Relaxed point defects in ZnGeGa2N4 (Pmn21)

Each is one defect in a periodic cell, named by the atoms that it adds and removes. Nearby atoms may have rearranged, and its site needn't be the most stable one. Unless it was free, the lattice is the bulk crystal's, which may come from another functional.

One interstitial Ge atom (Ga16Ge9N32Zn8, charge +1, atomic moments summing to 0.7 μB), loosely relaxed in r2SCAN:
65
Lattice="6.3952 5.4794 -5.1858 6.3952 -5.4794 -5.1858 -6.3952 5.4794 -5.1858" pbc="T T T"
N 6.394 4.62 -13.528
Ga 4.819 3.652 -12.947
Ga 7.97 3.652 -12.948
Zn 3.156 6.333 -12.924
N 1.837 3.553 -11.129
N 6.395 1.031 -11.027
N 4.739 3.664 -11.013
N 8.049 3.665 -11.014
N 1.699 9.131 -11.017
N 3.213 0.816 -10.939
N 9.579 0.816 -10.939
N 3.172 6.3 -10.899
Ga 1.624 1.751 -10.365
Ga 4.766 1.841 -10.401
Ga 8.025 1.842 -10.401
Ge 3.215 4.517 -10.367
Zn 6.394 4.57 -10.356
Ga 1.607 7.314 -10.359
Ge 0.003 3.652 -9.551
N 3.159 -1.013 -8.489
N 9.629 -1.013 -8.486
N 4.826 1.861 -8.475
N 7.964 1.861 -8.476
N 3.181 4.451 -8.486
N -1.562 1.774 -8.363
N 1.563 1.774 -8.362
N -1.499 7.288 -8.413
N 1.5 7.289 -8.414
N 6.394 -0.821 -8.255
N 6.395 4.609 -8.33
Ga 4.725 -1.897 -7.878
Ga 8.061 -1.894 -7.872
Ge 6.396 1.094 -7.933
N 0.003 4.572 -7.882
Ge 0 0.906 -7.754
Ga 4.799 3.667 -7.766
Ga 7.992 3.667 -7.768
Zn -3.184 6.356 -7.78
Zn 3.184 6.356 -7.78
Zn 3.24 0.853 -7.738
Ge 0.001 6.431 -7.713
Ga -1.723 3.576 -7.592
Ga 1.727 3.576 -7.59
Zn 6.382 -0.638 -6.16
N 6.395 1.278 -6.06
N 4.551 -1.93 -5.951
N 6.395 -4.524 -5.891
N 0 0.996 -5.894
N 4.696 3.652 -5.83
N 3.223 0.82 -5.713
N -1.713 3.605 -5.697
N 1.714 3.605 -5.695
Ga 4.772 -3.726 -5.179
Ge 3.179 -0.963 -5.182
Ga -1.609 1.75 -5.16
Ga 1.609 1.751 -5.158
Ga 4.788 1.835 -5.172
Ge -3.225 4.541 -5.152
Zn 6.395 4.536 -5.185
Zn 0 4.574 -5.215
Ge 3.224 4.541 -5.149
N 3.215 -1.029 -3.301
N -1.507 1.761 -3.237
N 1.508 1.763 -3.235
Ge 0 0.898 -2.567

N in place of one Zn atom (Ga16Ge8N33Zn7, charge +1), loosely relaxed in r2SCAN:
64
Lattice="6.3952 5.4794 -5.1858 6.3952 -5.4794 -5.1858 -6.3952 5.4794 -5.1858" pbc="T T T"
N 6.397 4.648 -13.526
Ga 4.794 3.699 -12.942
Ga 8 3.699 -12.943
N 6.397 0.974 -11.116
N 1.834 3.602 -11.057
N 4.76 3.634 -10.996
N 8.035 3.634 -10.996
N 1.675 9.082 -11.011
N 3.195 0.832 -10.917
N 9.601 0.833 -10.917
N 3.22 6.321 -10.938
Ga 1.594 1.834 -10.393
Ga 4.8 1.796 -10.356
Ga 7.994 1.796 -10.356
Ge 3.247 4.535 -10.376
Zn 6.397 4.594 -10.357
Ga 1.683 7.288 -10.299
N 0.001 4.885 -10.189
N 0.001 4.839 -8.724
N 3.205 -1.009 -8.519
N 9.589 -1.009 -8.52
N 3.231 4.481 -8.502
N -1.5 1.842 -8.448
N 1.503 1.842 -8.447
N 4.918 1.786 -8.364
N 7.876 1.786 -8.365
N -1.546 7.349 -8.387
N 1.55 7.349 -8.387
N 6.397 -0.902 -8.33
N 6.397 4.629 -8.322
Ga -1.636 3.656 -7.863
Ga 1.639 3.656 -7.863
Ga 4.787 -1.84 -7.76
Ga 8.008 -1.84 -7.76
Ge 0.002 0.948 -7.787
Zn 3.191 0.892 -7.791
Zn 9.603 0.892 -7.792
Ga 4.823 3.638 -7.768
Ga 7.971 3.638 -7.768
Zn 3.23 6.386 -7.76
Ge 0.002 6.54 -7.791
Ge 6.397 0.83 -7.728
N 6.398 -4.473 -5.922
N 4.567 -1.875 -5.87
N 0.002 1.007 -5.921
N -1.665 3.67 -5.91
N 1.668 3.67 -5.91
N 3.178 0.842 -5.751
N 4.724 3.602 -5.825
N 6.396 0.748 -5.613
Ga 4.806 -3.645 -5.207
Ge 3.151 -0.944 -5.189
Ga -1.581 1.838 -5.214
Ga 1.584 1.838 -5.213
Ge -3.195 4.528 -5.202
Ge 3.199 4.529 -5.203
Zn 0.002 4.567 -5.186
Zn 6.397 4.585 -5.187
Ga 4.715 1.809 -5.113
N 3.167 -0.999 -3.315
N -1.507 1.828 -3.269
N 1.51 1.828 -3.269
Ge 0.002 0.943 -2.608
Zn 3.168 0.906 -2.574

N in place of one Zn atom (Ga16Ge8N33Zn7, charge +3), loosely relaxed in r2SCAN:
64
Lattice="6.3952 5.4794 -5.1858 6.3952 -5.4794 -5.1858 -6.3952 5.4794 -5.1858" pbc="T T T"
N 6.363 4.646 -13.506
Ga 4.766 3.674 -12.967
Ga 7.978 3.716 -12.933
N 6.38 0.977 -11.182
N 4.618 3.622 -11.023
N 8.012 3.641 -10.997
N 1.65 9.137 -11.035
N 9.59 0.811 -10.905
N 3.143 0.909 -10.918
N 1.425 4.047 -10.864
N 3.255 6.373 -10.941
Ga 4.782 1.798 -10.369
Ga 7.992 1.799 -10.396
Zn 6.37 4.582 -10.37
Ga 1.515 1.779 -10.319
Ge 3.276 4.645 -10.302
Ga 1.75 7.379 -10.323
N 0.559 4.948 -10.244
N 0.352 4.842 -8.946
N 3.173 -0.987 -8.513
N 9.548 -1.03 -8.49
N 3.254 4.493 -8.466
N 6.336 -0.882 -8.406
N -1.513 1.813 -8.442
N 1.497 1.825 -8.418
N 4.918 1.798 -8.374
N 7.89 1.806 -8.405
N -1.533 7.311 -8.425
N 1.57 7.366 -8.421
N 6.373 4.652 -8.341
Ge 0.027 6.545 -7.856
Ga 7.906 -1.779 -7.833
Ge 6.419 0.844 -7.824
Zn 3.204 0.888 -7.773
Zn 9.575 0.861 -7.803
Ga 1.7 3.61 -7.817
Ga 7.924 3.661 -7.797
Ga 4.746 -1.828 -7.741
Ge -0.016 0.938 -7.749
Ga -1.894 3.485 -7.734
Ga 4.841 3.637 -7.747
Zn 3.235 6.408 -7.726
N 6.371 -4.462 -5.905
N 4.622 -1.862 -5.86
N 0.002 1.013 -5.888
N -1.724 3.693 -5.866
N 1.665 3.651 -5.891
N 4.719 3.573 -5.809
N 6.555 0.647 -5.728
N 3.178 0.824 -5.743
Zn -0.015 4.574 -5.26
Ga 4.772 -3.621 -5.213
Ge 3.179 -0.975 -5.21
Ga 1.595 1.824 -5.178
Ga -1.553 1.866 -5.161
Ge 3.19 4.514 -5.192
Ge -3.243 4.589 -5.179
Zn 6.363 4.581 -5.165
Ga 4.721 1.757 -5.138
N 3.144 -0.984 -3.322
N -1.515 1.842 -3.244
N 1.505 1.863 -3.202
Zn 3.17 0.908 -2.58
Ge -0.016 0.954 -2.59

N in place of one Zn atom (Ga16Ge8N33Zn7, charge -1), loosely relaxed in r2SCAN:
64
Lattice="6.3952 5.4794 -5.1858 6.3952 -5.4794 -5.1858 -6.3952 5.4794 -5.1858" pbc="T T T"
N 6.397 4.629 -13.538
Ga 4.792 3.669 -12.975
Ga 8.004 3.67 -12.977
N 6.397 1.001 -11.13
N 1.814 3.607 -11.044
N 4.745 3.674 -11.03
N 8.034 3.676 -11.03
N 1.719 9.155 -11.025
N 9.589 0.848 -10.939
N 3.201 0.86 -10.942
N 3.213 6.334 -10.935
Ga 4.791 1.838 -10.404
Ga 8.005 1.837 -10.405
Ga 1.577 1.865 -10.37
Ge 3.212 4.55 -10.378
Zn 6.396 4.591 -10.37
Ga 1.595 7.295 -10.407
N -0.005 4.22 -9.698
N 3.208 -1.002 -8.518
N 9.582 -1.009 -8.505
N 4.878 1.838 -8.469
N 7.918 1.837 -8.47
N 3.203 4.47 -8.498
N 1.532 7.323 -8.453
N -1.52 1.789 -8.426
N 1.527 1.786 -8.422
N 0.028 4.556 -8.389
N -1.519 7.315 -8.449
N 6.396 -0.826 -8.347
N 6.399 4.641 -8.331
Ga 4.814 -1.804 -7.76
Ge 0.003 0.923 -7.777
Zn 3.223 0.885 -7.793
Zn 9.573 0.886 -7.792
Ge 6.397 0.967 -7.778
Ga -1.657 3.575 -7.766
Ga 1.672 3.57 -7.756
Ga 7.987 3.65 -7.777
Ga 4.812 3.651 -7.77
Zn 3.211 6.386 -7.78
Ge 0.01 6.459 -7.821
Ga 7.969 -1.796 -7.738
N 6.397 1.286 -6.01
N 6.396 -4.469 -5.904
N 4.532 -1.911 -5.909
N 0.003 1.021 -5.908
N -1.675 3.659 -5.842
N 1.681 3.651 -5.834
N 4.682 3.674 -5.83
N 3.188 0.851 -5.749
Ga 4.816 -3.615 -5.192
Ge 3.185 -0.938 -5.205
Ga -1.599 1.826 -5.182
Ga 1.605 1.825 -5.174
Ga 4.806 1.811 -5.216
Ge -3.189 4.569 -5.196
Zn 0.004 4.59 -5.187
Ge 3.19 4.562 -5.185
Zn 6.397 4.573 -5.205
N 3.206 -1.009 -3.321
N -1.5 1.834 -3.251
N 1.507 1.84 -3.238
Ge 0.003 0.947 -2.587
Zn 3.193 0.904 -2.597

N in place of one Zn atom (Ga16Ge8N33Zn7, charge -3), loosely relaxed in r2SCAN:
64
Lattice="6.3952 5.4794 -5.1858 6.3952 -5.4794 -5.1858 -6.3952 5.4794 -5.1858" pbc="T T T"
N 6.349 4.605 -13.498
Ga 4.741 3.664 -12.975
Ga 7.973 3.661 -12.957
N 1.714 4.219 -11.194
N 6.379 1.106 -11.064
N 4.721 3.671 -11.032
N 8.038 3.685 -11.013
N 1.688 9.138 -10.99
N 3.206 0.813 -10.938
N 9.591 0.882 -10.921
N 3.285 6.485 -10.948
Ga 4.758 1.851 -10.357
Ga 8.001 1.856 -10.37
Ge 3.279 4.699 -10.427
Ga 1.584 7.257 -10.385
Ga 1.553 1.563 -10.263
Zn 6.388 4.572 -10.344
N 1.145 3.324 -10.232
N 3.219 4.539 -8.558
N 3.189 -1.027 -8.489
N 9.581 -0.959 -8.542
N 6.339 -0.801 -8.419
N -1.492 1.844 -8.414
N 4.847 1.84 -8.43
N 7.894 1.841 -8.432
N -1.55 7.332 -8.416
N 1.489 7.319 -8.428
N 1.518 1.635 -8.293
Ga 1.466 3.638 -8.302
N 6.377 4.623 -8.326
N -0.09 4.704 -8.135
Ga 7.95 -1.722 -7.813
Zn 9.593 0.941 -7.804
Ge 6.376 0.951 -7.752
Ga -1.601 3.691 -7.791
Ga 4.748 3.664 -7.775
Ge -0.032 6.44 -7.758
Zn 3.182 6.401 -7.761
Ga 4.812 -1.791 -7.727
Ge -0.034 0.9 -7.704
Zn 3.223 0.867 -7.711
Ga 7.963 3.648 -7.744
N 6.366 1.227 -5.963
N 6.331 -4.634 -5.902
N 4.593 -1.864 -5.865
N 1.672 3.657 -5.909
N -0.015 1 -5.834
N 4.644 3.639 -5.842
N -1.683 3.676 -5.825
N 3.181 0.84 -5.686
Zn 0.027 4.625 -5.303
Ga 4.867 -3.591 -5.183
Ge 3.196 -0.953 -5.175
Ga 4.782 1.801 -5.179
Ga 1.601 1.879 -5.205
Ge -3.185 4.519 -5.169
Zn 6.337 4.473 -5.169
Ge 3.141 4.559 -5.239
Ga -1.558 1.902 -5.137
N 3.151 -1.016 -3.295
N -1.503 1.849 -3.205
N 1.488 1.871 -3.207
Ge -0.01 0.93 -2.569
Zn 3.171 0.905 -2.604

N in place of one Zn atom (Ga16Ge8N33Zn7, charge +2, atomic moments summing to 0.8 μB), loosely relaxed in r2SCAN:
64
Lattice="6.3952 5.4794 -5.1858 6.3952 -5.4794 -5.1858 -6.3952 5.4794 -5.1858" pbc="T T T"
N 6.369 4.645 -13.51
Ga 4.774 3.668 -12.96
Ga 7.982 3.701 -12.956
N 6.38 0.983 -11.156
N 4.61 3.631 -11.013
N 8.019 3.633 -11.008
N 1.661 9.12 -11.035
N 9.592 0.81 -10.904
N 3.136 0.918 -10.919
N 3.247 6.374 -10.941
N 1.43 3.979 -10.825
Ga 4.781 1.804 -10.363
Ga 7.987 1.792 -10.379
Zn 6.355 4.582 -10.375
Ga 1.51 1.845 -10.333
Ge 3.235 4.645 -10.301
N 0.339 4.809 -10.256
Ga 1.706 7.335 -10.329
N 0.149 4.731 -8.781
N 3.182 -0.993 -8.538
N 9.553 -1.02 -8.471
N 3.247 4.492 -8.459
N 6.35 -0.875 -8.37
N -1.498 1.836 -8.445
N 1.504 1.839 -8.418
N 4.918 1.802 -8.371
N 7.89 1.8 -8.392
N -1.518 7.309 -8.417
N 1.562 7.35 -8.415
N 6.394 4.643 -8.34
Ga -1.637 3.654 -7.895
Ga 4.753 -1.827 -7.77
Ga 7.919 -1.779 -7.778
Ge -0.007 0.945 -7.762
Zn 3.193 0.893 -7.787
Ge 6.411 0.853 -7.779
Zn 9.609 0.905 -7.795
Ga 1.665 3.645 -7.812
Ga 7.975 3.656 -7.794
Ge 0.034 6.502 -7.841
Ga 4.839 3.646 -7.749
Zn 3.234 6.408 -7.742
N 6.375 -4.462 -5.917
N 4.603 -1.872 -5.874
N 0.006 1.013 -5.896
N -1.687 3.719 -5.933
N 1.667 3.659 -5.875
N 3.179 0.834 -5.752
N 4.728 3.572 -5.804
N 6.522 0.673 -5.698
Ga 4.777 -3.646 -5.205
Ge 3.157 -0.956 -5.209
Ga 1.599 1.834 -5.179
Ga -1.562 1.89 -5.21
Ge 3.195 4.507 -5.176
Ge -3.222 4.579 -5.22
Zn -0.011 4.579 -5.218
Zn 6.384 4.586 -5.176
Ga 4.757 1.737 -5.142
N 3.173 -0.986 -3.334
N -1.509 1.844 -3.269
N 1.509 1.87 -3.204
Zn 3.179 0.909 -2.587
Ge -0.011 0.95 -2.605

N in place of one Zn atom (Ga16Ge8N33Zn7, charge +4, atomic moments summing to 0.7 μB), loosely relaxed in r2SCAN:
64
Lattice="6.3952 5.4794 -5.1858 6.3952 -5.4794 -5.1858 -6.3952 5.4794 -5.1858" pbc="T T T"
N 6.368 4.647 -13.506
Ga 4.769 3.679 -12.968
Ga 7.978 3.716 -12.956
N 6.387 0.986 -11.168
N 4.638 3.625 -11.022
N 8.054 3.628 -11.01
N 1.653 9.134 -11.033
N 9.59 0.808 -10.908
N 3.145 0.915 -10.912
N 1.417 4.022 -10.867
N 3.249 6.365 -10.944
Ga 4.785 1.801 -10.362
Ga 7.995 1.787 -10.381
Zn 6.366 4.584 -10.372
Zn -0.021 10.061 -10.352
Ga 1.524 1.795 -10.314
Ge 3.293 4.642 -10.3
Ga 1.751 7.376 -10.32
N 0.541 4.934 -10.247
N 0.308 4.815 -8.926
N 3.172 -0.983 -8.523
N 9.551 -1.023 -8.489
N 3.252 4.496 -8.468
N 6.345 -0.874 -8.394
N -1.502 1.817 -8.437
N 1.503 1.826 -8.414
N 4.918 1.8 -8.369
N 7.897 1.805 -8.4
N -1.531 7.314 -8.417
N 1.568 7.358 -8.419
N 6.381 4.655 -8.348
Ga 4.756 -1.823 -7.853
Ga 7.917 -1.778 -7.829
Zn 3.202 0.895 -7.778
Ge 6.418 0.857 -7.821
Zn 9.582 0.865 -7.795
Ga 1.697 3.614 -7.818
Ga 4.843 3.641 -7.75
Ga 7.924 3.657 -7.786
Zn -3.223 6.411 -7.75
Ge 0.024 6.545 -7.842
Ge 0 0.937 -7.742
Ga -1.86 3.501 -7.734
Zn 3.227 6.4 -7.735
N 6.379 -4.453 -5.907
N 4.484 -1.94 -5.922
N 0.009 1.007 -5.884
N -1.718 3.692 -5.864
N 1.666 3.661 -5.892
N 4.729 3.583 -5.812
N 6.536 0.646 -5.73
N 3.185 0.843 -5.742
Zn -0.01 4.577 -5.261
Ga 4.775 -3.716 -5.178
Ge 3.112 -0.907 -5.157
Ga 1.59 1.847 -5.175
Ga -1.555 1.857 -5.173
Ge 3.193 4.504 -5.19
Ge -3.243 4.594 -5.194
Ga 4.734 1.778 -5.128
N 3.153 -0.975 -3.301
N -1.518 1.834 -3.249
N 1.506 1.867 -3.204
Ge -0.009 0.955 -2.595

N in place of one Zn atom (Ga16Ge8N33Zn7, charge -2, atomic moments summing to 0.7 μB), loosely relaxed in r2SCAN:
64
Lattice="6.3952 5.4794 -5.1858 6.3952 -5.4794 -5.1858 -6.3952 5.4794 -5.1858" pbc="T T T"
N 6.352 4.616 -13.504
Ga 4.748 3.662 -12.983
Ga 7.974 3.666 -12.957
N 1.809 4.066 -11.181
N 6.356 1.102 -11.073
N 4.71 3.691 -11.036
N 8.048 3.683 -11.016
N 1.681 9.156 -10.998
N 3.153 0.856 -10.923
N 9.56 0.864 -10.924
N 3.266 6.494 -10.949
Ga 4.741 1.863 -10.362
Ga 7.976 1.855 -10.373
Zn 6.4 4.58 -10.355
Ge 3.326 4.743 -10.378
Ga 1.574 7.295 -10.377
Ga 1.471 1.527 -10.24
N 1.22 3.363 -10.197
N 3.191 -1.021 -8.492
N 9.573 -0.97 -8.543
N 3.237 4.546 -8.529
N 6.354 -0.804 -8.405
N -1.504 1.844 -8.42
N 4.849 1.843 -8.432
N 7.892 1.847 -8.435
N -1.549 7.326 -8.417
N 1.486 7.325 -8.426
N 1.513 1.658 -8.298
N 6.382 4.626 -8.334
N -0.069 4.688 -8.171
Ga 1.516 3.652 -8.137
Ga 7.947 -1.754 -7.858
Zn 9.583 0.94 -7.809
Ge 6.378 0.959 -7.759
Ga -1.597 3.697 -7.803
Ga 4.773 3.661 -7.767
Ga 7.973 3.657 -7.754
Ge -0.032 6.43 -7.769
Zn 3.178 6.422 -7.758
Ga 4.811 -1.79 -7.725
Ge -0.048 0.908 -7.709
Zn 3.225 0.865 -7.72
N 6.389 1.161 -5.954
N 6.292 -4.612 -5.916
N 4.621 -1.872 -5.853
N 1.675 3.645 -5.932
N -0.028 1.012 -5.844
N 4.654 3.625 -5.837
N -1.691 3.705 -5.835
N 3.19 0.834 -5.699
Zn 0.022 4.63 -5.296
Ga 4.794 -3.622 -5.189
Ge 3.208 -0.957 -5.177
Ga 4.799 1.779 -5.181
Ga 1.605 1.856 -5.219
Ge -3.195 4.542 -5.171
Ge 3.147 4.543 -5.242
Zn 6.332 4.481 -5.173
Ga -1.568 1.93 -5.148
N 3.159 -1.005 -3.299
N -1.511 1.856 -3.218
N 1.482 1.858 -3.228
Ge -0.023 0.931 -2.589
Zn 3.167 0.909 -2.601

N in place of one Ga atom (Ga15Ge8N33Zn8, charge +2), loosely relaxed in r2SCAN:
64
Lattice="6.3952 5.4794 -5.1858 6.3952 -5.4794 -5.1858 -6.3952 5.4794 -5.1858" pbc="T T T"
N 6.391 4.639 -13.527
Ga 4.797 3.665 -12.973
Ga 7.976 3.659 -12.934
N 6.345 1.009 -11.072
N 4.728 3.671 -11.022
N 8.065 3.666 -10.993
N 1.651 9.105 -11.024
N 9.654 0.858 -10.916
N 1.668 3.263 -10.907
N 3.161 6.252 -10.917
N 2.851 1.07 -10.845
N 1.599 1.848 -10.459
Ga 7.999 1.825 -10.366
Zn 6.403 4.641 -10.374
Zn 0.029 10.063 -10.352
Ga 4.771 1.882 -10.338
Ge 3.224 4.471 -10.324
Ga 1.59 7.273 -10.346
N 1.522 1.841 -8.708
N 3.172 -0.99 -8.485
N 9.569 -1.02 -8.477
N 3.215 4.47 -8.478
N 4.894 1.84 -8.413
N 7.909 1.83 -8.423
N -1.53 1.859 -8.416
N -1.523 7.306 -8.409
N 1.512 7.31 -8.398
N 6.416 -0.86 -8.304
N -0.01 4.637 -8.336
N 6.403 4.678 -8.289
Ge -0.018 0.948 -7.864
Ga 7.984 -1.875 -7.794
Ga 4.789 -1.803 -7.788
Zn 3.192 0.926 -7.835
Ge 6.409 0.934 -7.769
Zn 9.583 0.894 -7.78
Ga -1.617 3.694 -7.757
Ga 1.592 3.683 -7.842
Ga 7.994 3.656 -7.788
Ge -0.008 6.422 -7.764
Zn 3.213 6.388 -7.774
Ga 4.819 3.672 -7.747
N 0.009 1.075 -5.982
N 6.403 0.958 -5.89
N 1.691 3.66 -5.887
N 6.74 -4.288 -5.779
N 4.693 -1.812 -5.845
N 3.194 0.866 -5.795
N -1.766 3.73 -5.805
N 4.739 3.677 -5.804
Ga 4.829 -3.591 -5.152
Ge 3.184 -0.912 -5.186
Zn 6.363 -0.941 -5.169
Ga -1.621 1.832 -5.192
Ga 1.614 1.844 -5.237
Ga 4.799 1.815 -5.185
Ge 3.2 4.545 -5.182
Zn -0.003 4.576 -5.183
Ge -3.322 4.572 -5.146
N 3.188 -0.965 -3.3
N 1.542 1.836 -3.309
N -1.472 1.832 -3.209
Zn 3.175 0.939 -2.607
Ge 0.085 0.983 -2.598

N in place of one Ga atom (Ga15Ge8N33Zn8, charge -2), loosely relaxed in r2SCAN:
64
Lattice="6.3952 5.4794 -5.1858 6.3952 -5.4794 -5.1858 -6.3952 5.4794 -5.1858" pbc="T T T"
N 6.404 4.652 -13.548
Ga 4.819 3.665 -12.962
Ga 7.997 3.68 -12.976
Zn 3.205 6.38 -12.958
N 6.449 1.022 -11.084
N 1.472 3.541 -11.102
N 3.351 0.758 -11.027
N 4.694 3.607 -11.02
N 8.075 3.677 -11.021
N 1.711 9.118 -11.011
N 9.66 0.892 -10.918
N 3.119 6.218 -10.927
Ga 4.774 1.768 -10.394
Ga 8.041 1.839 -10.38
N 0.936 2.333 -10.36
Ge 3.102 4.389 -10.41
Ga 1.6 7.294 -10.365
Zn 0.116 10.232 -10.405
Zn 6.361 4.528 -10.324
N 3.206 -1.022 -8.524
N 9.604 -1.002 -8.473
N 3.167 4.434 -8.528
N 6.38 -0.836 -8.352
N -1.502 1.815 -8.424
N 4.915 1.848 -8.436
N 7.921 1.834 -8.431
N -1.48 7.334 -8.435
N 1.527 7.312 -8.417
N 6.397 4.649 -8.28
N -0.014 4.653 -8.333
Ga 7.976 -1.877 -7.87
Ga 4.792 -1.823 -7.79
Zn 3.245 0.882 -7.842
Ge 6.407 0.943 -7.783
Ga -1.593 3.642 -7.763
Ga 1.568 3.658 -7.765
Ga 4.787 3.669 -7.775
Ga 7.998 3.66 -7.762
Ge 0.006 6.432 -7.762
Zn 3.207 6.353 -7.775
Ge -0.009 0.932 -7.706
N 1.567 1.802 -7.69
N 6.554 -4.222 -5.952
N 4.677 -1.8 -5.857
N 6.396 1.04 -5.915
N -0.118 0.897 -5.825
N -1.676 3.548 -5.824
N 4.758 3.73 -5.82
N 1.703 3.772 -5.792
N 3.29 0.843 -5.723
Ga 1.598 1.823 -5.474
Ga 4.893 -3.587 -5.182
Ge 3.201 -0.912 -5.177
Zn 6.33 -0.875 -5.18
Ga -1.667 1.731 -5.156
Ga 4.817 1.871 -5.183
Ge -3.158 4.562 -5.223
Zn -0.024 4.58 -5.2
Ge 3.223 4.592 -5.161
N 1.548 1.825 -3.415
N 3.2 -1.035 -3.313
N -1.516 1.819 -3.222
Zn 3.185 0.919 -2.599
Ge 0.082 1 -2.646

N in place of one Ga atom (Ga15Ge8N33Zn8, charge -4), loosely relaxed in r2SCAN:
64
Lattice="6.3952 5.4794 -5.1858 6.3952 -5.4794 -5.1858 -6.3952 5.4794 -5.1858" pbc="T T T"
N 6.382 4.589 -13.519
Ga 8.002 3.647 -12.98
Ga 4.763 3.656 -12.981
N 1.641 3.855 -11.085
N 3.282 0.785 -11.005
N 6.386 1.077 -11.044
N 4.696 3.626 -11.045
N 8.1 3.639 -11.039
N 3.197 6.347 -11
N 1.702 9.104 -11.011
N 9.564 0.856 -10.908
Ga 4.71 1.796 -10.376
Ga 8.041 1.803 -10.376
Zn 6.391 4.476 -10.369
Ge 3.215 4.566 -10.418
Ga 1.623 7.292 -10.377
Zn -0.088 4.759 -10.293
N 1.075 2.983 -9.994
N 3.212 4.482 -8.551
N 3.205 -1.051 -8.523
N 9.571 -1.008 -8.504
N 6.382 -0.85 -8.362
N 4.893 1.816 -8.428
N 7.919 1.816 -8.422
N -1.387 1.854 -8.438
N 6.392 4.544 -8.384
N -1.532 7.329 -8.419
N 1.506 7.298 -8.43
N -0.085 4.737 -8.26
Ga 1.533 3.537 -8.113
Zn 9.662 0.926 -7.9
Ga 4.804 -1.852 -7.792
Ga 7.975 -1.902 -7.814
Zn 3.274 0.823 -7.784
Ge 6.407 0.926 -7.791
Ga 7.977 3.635 -7.762
Ga 4.775 3.65 -7.767
Ge 0.007 0.866 -7.663
N 1.59 1.698 -7.653
Ga -1.59 3.665 -7.735
Zn 3.217 6.357 -7.692
Ge -0.027 6.472 -7.714
N 4.75 -1.784 -5.869
N 6.39 1.102 -5.926
N 1.651 3.717 -5.885
N -0.131 0.873 -5.794
N -1.683 3.612 -5.814
N 4.647 3.611 -5.834
N 3.269 0.77 -5.685
Ga 1.589 1.817 -5.484
Ge 3.229 -0.996 -5.172
Ga -1.638 1.809 -5.166
Ga 4.763 1.827 -5.166
Ge -3.193 4.58 -5.216
Zn 0.01 4.597 -5.235
Ge 3.142 4.581 -5.225
Zn 6.384 4.55 -5.194
Ga 5.68 -3.335 -5.089
N 1.479 1.795 -3.379
N 3.186 -1.07 -3.303
N -1.544 1.82 -3.263
Ge -0.013 0.88 -2.658
Zn 3.122 0.902 -2.588
N -0.202 0.723 -0.91

N in place of one Ga atom (Ga15Ge8N33Zn8, charge +1, atomic moments summing to 0.8 μB), loosely relaxed in r2SCAN:
64
Lattice="6.3952 5.4794 -5.1858 6.3952 -5.4794 -5.1858 -6.3952 5.4794 -5.1858" pbc="T T T"
N 6.388 4.66 -13.518
Ga 4.807 3.674 -12.967
Ga 7.974 3.678 -12.95
N 6.346 1.018 -11.076
N 2.881 1.052 -10.966
N 1.683 3.263 -11.033
N 4.716 3.663 -11.017
N 8.073 3.666 -11.004
N 1.645 9.112 -11.02
N 9.677 0.87 -10.913
N 3.138 6.244 -10.918
N 1.614 1.848 -10.687
Ga 8.008 1.827 -10.373
Ga 4.74 1.867 -10.356
Zn -0.002 4.519 -10.366
Zn 6.391 4.609 -10.354
Zn 0.036 10.113 -10.353
Ge 3.19 4.449 -10.336
Ga 1.583 7.279 -10.348
N 3.177 -0.983 -8.501
N 9.59 -1.004 -8.476
N 3.189 4.462 -8.483
N -1.508 1.849 -8.406
N 4.884 1.831 -8.423
N 7.906 1.829 -8.428
N -1.509 7.32 -8.416
N 1.512 7.318 -8.399
N 6.402 -0.853 -8.313
N 1.528 1.836 -8.255
N -0.004 4.643 -8.339
N 6.391 4.659 -8.295
Ga 7.989 -1.865 -7.847
Ga 4.784 -1.802 -7.788
Zn 3.188 0.921 -7.786
Ge 6.401 0.936 -7.777
Zn 9.591 0.903 -7.78
Ge 0.004 0.961 -7.756
Ga -1.607 3.683 -7.762
Ga 1.579 3.661 -7.77
Ga 4.799 3.665 -7.76
Ga 7.984 3.655 -7.784
Ge -0.006 6.424 -7.768
Zn 3.204 6.379 -7.772
N 6.769 -4.276 -5.887
N -0.05 1.035 -5.877
N 6.402 0.957 -5.897
N 4.706 -1.82 -5.842
N -1.772 3.726 -5.81
N 1.689 3.704 -5.819
N 4.745 3.685 -5.811
N 3.217 0.854 -5.743
Ga 1.603 1.843 -5.272
Ge 3.197 -0.924 -5.178
Ga -1.657 1.828 -5.167
Ga 4.808 1.822 -5.182
Ge -3.323 4.601 -5.168
Zn -0.019 4.585 -5.176
Ge 3.214 4.561 -5.169
Ga 4.885 -3.603 -5.148
N 3.188 -0.993 -3.3
N 1.539 1.836 -3.343
N -1.498 1.836 -3.207
Zn 3.183 0.93 -2.667
Ge 0.073 0.98 -2.647
